Relaxed structures from a DFT study of Cu (Fm-3m); in uniaxial strain normal to (100)

They can include metastable forms, forms that only their symmetry keeps from distorting, and reference structures, such as a clean host or a free molecule. Many lattices were held, and may come from another functional.

The crystal (Cu), relaxed in r2SCAN with its uniaxial tensile strain held at 1.2% and no other strain:
{"group": "I4/mmm", "cell": {"a": 2.527, "c": 3.616}, "sites": [["Cu", "2a", 0, 0, 0]]}

The crystal (Cu), relaxed in r2SCAN with its uniaxial tensile strain held at 3% and no other strain:
{"group": "I4/mmm", "cell": {"a": 2.527, "c": 3.681}, "sites": [["Cu", "2a", 0, 0, 0]]}

The crystal (Cu), relaxed in r2SCAN with its uniaxial tensile strain held at 6% and no other strain:
{"group": "I4/mmm", "cell": {"a": 2.527, "c": 3.788}, "sites": [["Cu", "2a", 0, 0, 0]]}

The crystal (Cu), relaxed in r2SCAN with its uniaxial tensile strain held at 9% and no other strain:
{"group": "I4/mmm", "cell": {"a": 2.527, "c": 3.895}, "sites": [["Cu", "2a", 0, 0, 0]]}

The crystal (Cu), relaxed in r2SCAN with its uniaxial tensile strain held at 12% and no other strain:
{"group": "I4/mmm", "cell": {"a": 2.527, "c": 4.002}, "sites": [["Cu", "2a", 0, 0, 0]]}

The crystal (Cu), relaxed in r2SCAN with its uniaxial tensile strain held at 15% and no other strain:
{"group": "I4/mmm", "cell": {"a": 2.527, "c": 4.109}, "sites": [["Cu", "2a", 0, 0, 0]]}

The crystal (Cu), relaxed in r2SCAN with its uniaxial tensile strain held at 18% and no other strain:
{"group": "I4/mmm", "cell": {"a": 2.527, "c": 4.217}, "sites": [["Cu", "2a", 0, 0, 0]]}

The crystal (Cu), relaxed in r2SCAN with its uniaxial tensile strain held at 21% and no other strain:
{"group": "I4/mmm", "cell": {"a": 2.527, "c": 4.324}, "sites": [["Cu", "2a", 0, 0, 0]]}

The crystal (Cu), relaxed in r2SCAN with its uniaxial tensile strain held at 24% and no other strain:
{"group": "I4/mmm", "cell": {"a": 2.527, "c": 4.431}, "sites": [["Cu", "2a", 0, 0, 0]]}

The crystal (Cu), relaxed in r2SCAN with its uniaxial tensile strain held at 27% and no other strain:
{"group": "I4/mmm", "cell": {"a": 2.527, "c": 4.538}, "sites": [["Cu", "2a", 0, 0, 0]]}

The crystal (Cu), relaxed in r2SCAN with its uniaxial tensile strain held at 30% and no other strain:
{"group": "I4/mmm", "cell": {"a": 2.527, "c": 4.645}, "sites": [["Cu", "2a", 0, 0, 0]]}

The crystal (Cu), relaxed in r2SCAN with its uniaxial tensile strain held at 33% and no other strain:
{"group": "I4/mmm", "cell": {"a": 2.527, "c": 4.753}, "sites": [["Cu", "2a", 0, 0, 0]]}

The crystal (Cu), relaxed in r2SCAN with its uniaxial tensile strain held at 36% and no other strain:
{"group": "I4/mmm", "cell": {"a": 2.527, "c": 4.86}, "sites": [["Cu", "2a", 0, 0, 0]]}

The crystal (Cu), relaxed in r2SCAN with its uniaxial tensile strain held at 39% and no other strain:
{"group": "I4/mmm", "cell": {"a": 2.527, "c": 4.967}, "sites": [["Cu", "2a", 0, 0, 0]]}

The crystal (Cu), relaxed in r2SCAN with its uniaxial tensile strain held at 42% and no other strain:
{"group": "I4/mmm", "cell": {"a": 2.527, "c": 5.074}, "sites": [["Cu", "2a", 0, 0, 0]]}

The crystal (Cu), relaxed in r2SCAN with its uniaxial tensile strain held at 22.5% and no other strain:
{"group": "I4/mmm", "cell": {"a": 2.527, "c": 4.377}, "sites": [["Cu", "2a", 0, 0, 0]]}

The crystal (Cu), relaxed in r2SCAN with its uniaxial tensile strain held at 21.75% and no other strain:
{"group": "I4/mmm", "cell": {"a": 2.527, "c": 4.351}, "sites": [["Cu", "2a", 0, 0, 0]]}

The crystal (Cu), relaxed in PBEsol with its uniaxial tensile strain held at 1.2% and no other strain:
{"group": "I4/mmm", "cell": {"a": 2.52, "c": 3.606}, "sites": [["Cu", "2a", 0, 0, 0]]}

The crystal (Cu), relaxed in PBEsol with its uniaxial tensile strain held at 3% and no other strain:
{"group": "I4/mmm", "cell": {"a": 2.52, "c": 3.67}, "sites": [["Cu", "2a", 0, 0, 0]]}

The crystal (Cu), relaxed in PBEsol with its uniaxial tensile strain held at 6% and no other strain:
{"group": "I4/mmm", "cell": {"a": 2.52, "c": 3.777}, "sites": [["Cu", "2a", 0, 0, 0]]}

The crystal (Cu), relaxed in PBEsol with its uniaxial tensile strain held at 9% and no other strain:
{"group": "I4/mmm", "cell": {"a": 2.52, "c": 3.884}, "sites": [["Cu", "2a", 0, 0, 0]]}

The crystal (Cu), relaxed in PBEsol with its uniaxial tensile strain held at 12% and no other strain:
{"group": "I4/mmm", "cell": {"a": 2.52, "c": 3.991}, "sites": [["Cu", "2a", 0, 0, 0]]}

The crystal (Cu), relaxed in PBEsol with its uniaxial tensile strain held at 15% and no other strain:
{"group": "I4/mmm", "cell": {"a": 2.52, "c": 4.098}, "sites": [["Cu", "2a", 0, 0, 0]]}

The crystal (Cu), relaxed in PBEsol with its uniaxial tensile strain held at 18% and no other strain:
{"group": "I4/mmm", "cell": {"a": 2.52, "c": 4.205}, "sites": [["Cu", "2a", 0, 0, 0]]}

The crystal (Cu), relaxed in PBEsol with its uniaxial tensile strain held at 21% and no other strain:
{"group": "I4/mmm", "cell": {"a": 2.52, "c": 4.311}, "sites": [["Cu", "2a", 0, 0, 0]]}

The crystal (Cu), relaxed in PBEsol with its uniaxial tensile strain held at 24% and no other strain:
{"group": "I4/mmm", "cell": {"a": 2.52, "c": 4.418}, "sites": [["Cu", "2a", 0, 0, 0]]}

The crystal (Cu), relaxed in PBEsol with its uniaxial tensile strain held at 27% and no other strain:
{"group": "I4/mmm", "cell": {"a": 2.52, "c": 4.525}, "sites": [["Cu", "2a", 0, 0, 0]]}

The crystal (Cu), relaxed in PBEsol with its uniaxial tensile strain held at 30% and no other strain:
{"group": "I4/mmm", "cell": {"a": 2.52, "c": 4.632}, "sites": [["Cu", "2a", 0, 0, 0]]}

The crystal (Cu), relaxed in PBEsol with its uniaxial tensile strain held at 33% and no other strain:
{"group": "I4/mmm", "cell": {"a": 2.52, "c": 4.739}, "sites": [["Cu", "2a", 0, 0, 0]]}

The crystal (Cu), relaxed in PBEsol with its uniaxial tensile strain held at 36% and no other strain:
{"group": "I4/mmm", "cell": {"a": 2.52, "c": 4.846}, "sites": [["Cu", "2a", 0, 0, 0]]}

The crystal (Cu), relaxed in PBEsol with its uniaxial tensile strain held at 39% and no other strain:
{"group": "I4/mmm", "cell": {"a": 2.52, "c": 4.953}, "sites": [["Cu", "2a", 0, 0, 0]]}

The crystal (Cu), relaxed in PBEsol with its uniaxial tensile strain held at 42% and no other strain:
{"group": "I4/mmm", "cell": {"a": 2.52, "c": 5.06}, "sites": [["Cu", "2a", 0, 0, 0]]}

The crystal (Cu), relaxed in RPBE with its uniaxial tensile strain held at 1.2% and no other strain:
{"group": "I4/mmm", "cell": {"a": 2.597, "c": 3.717}, "sites": [["Cu", "2a", 0, 0, 0]]}

The crystal (Cu), relaxed in RPBE with its uniaxial tensile strain held at 3% and no other strain:
{"group": "I4/mmm", "cell": {"a": 2.597, "c": 3.783}, "sites": [["Cu", "2a", 0, 0, 0]]}

The crystal (Cu), relaxed in RPBE with its uniaxial tensile strain held at 6% and no other strain:
{"group": "I4/mmm", "cell": {"a": 2.597, "c": 3.893}, "sites": [["Cu", "2a", 0, 0, 0]]}

The crystal (Cu), relaxed in RPBE with its uniaxial tensile strain held at 9% and no other strain:
{"group": "I4/mmm", "cell": {"a": 2.597, "c": 4.003}, "sites": [["Cu", "2a", 0, 0, 0]]}

The crystal (Cu), relaxed in RPBE with its uniaxial tensile strain held at 12% and no other strain:
{"group": "I4/mmm", "cell": {"a": 2.597, "c": 4.114}, "sites": [["Cu", "2a", 0, 0, 0]]}

The crystal (Cu), relaxed in RPBE with its uniaxial tensile strain held at 15% and no other strain:
{"group": "I4/mmm", "cell": {"a": 2.597, "c": 4.224}, "sites": [["Cu", "2a", 0, 0, 0]]}

The crystal (Cu), relaxed in RPBE with its uniaxial tensile strain held at 18% and no other strain:
{"group": "I4/mmm", "cell": {"a": 2.597, "c": 4.334}, "sites": [["Cu", "2a", 0, 0, 0]]}

The crystal (Cu), relaxed in RPBE with its uniaxial tensile strain held at 21% and no other strain:
{"group": "I4/mmm", "cell": {"a": 2.597, "c": 4.444}, "sites": [["Cu", "2a", 0, 0, 0]]}

The crystal (Cu), relaxed in RPBE with its uniaxial tensile strain held at 24% and no other strain:
{"group": "I4/mmm", "cell": {"a": 2.597, "c": 4.554}, "sites": [["Cu", "2a", 0, 0, 0]]}

The crystal (Cu), relaxed in RPBE with its uniaxial tensile strain held at 27% and no other strain:
{"group": "I4/mmm", "cell": {"a": 2.597, "c": 4.665}, "sites": [["Cu", "2a", 0, 0, 0]]}

The crystal (Cu), relaxed in RPBE with its uniaxial tensile strain held at 30% and no other strain:
{"group": "I4/mmm", "cell": {"a": 2.597, "c": 4.775}, "sites": [["Cu", "2a", 0, 0, 0]]}

The crystal (Cu), relaxed in RPBE with its uniaxial tensile strain held at 33% and no other strain:
{"group": "I4/mmm", "cell": {"a": 2.597, "c": 4.885}, "sites": [["Cu", "2a", 0, 0, 0]]}

The crystal (Cu), relaxed in RPBE with its uniaxial tensile strain held at 36% and no other strain:
{"group": "I4/mmm", "cell": {"a": 2.597, "c": 4.995}, "sites": [["Cu", "2a", 0, 0, 0]]}

The crystal (Cu), relaxed in RPBE with its uniaxial tensile strain held at 39% and no other strain:
{"group": "I4/mmm", "cell": {"a": 2.597, "c": 5.105}, "sites": [["Cu", "2a", 0, 0, 0]]}
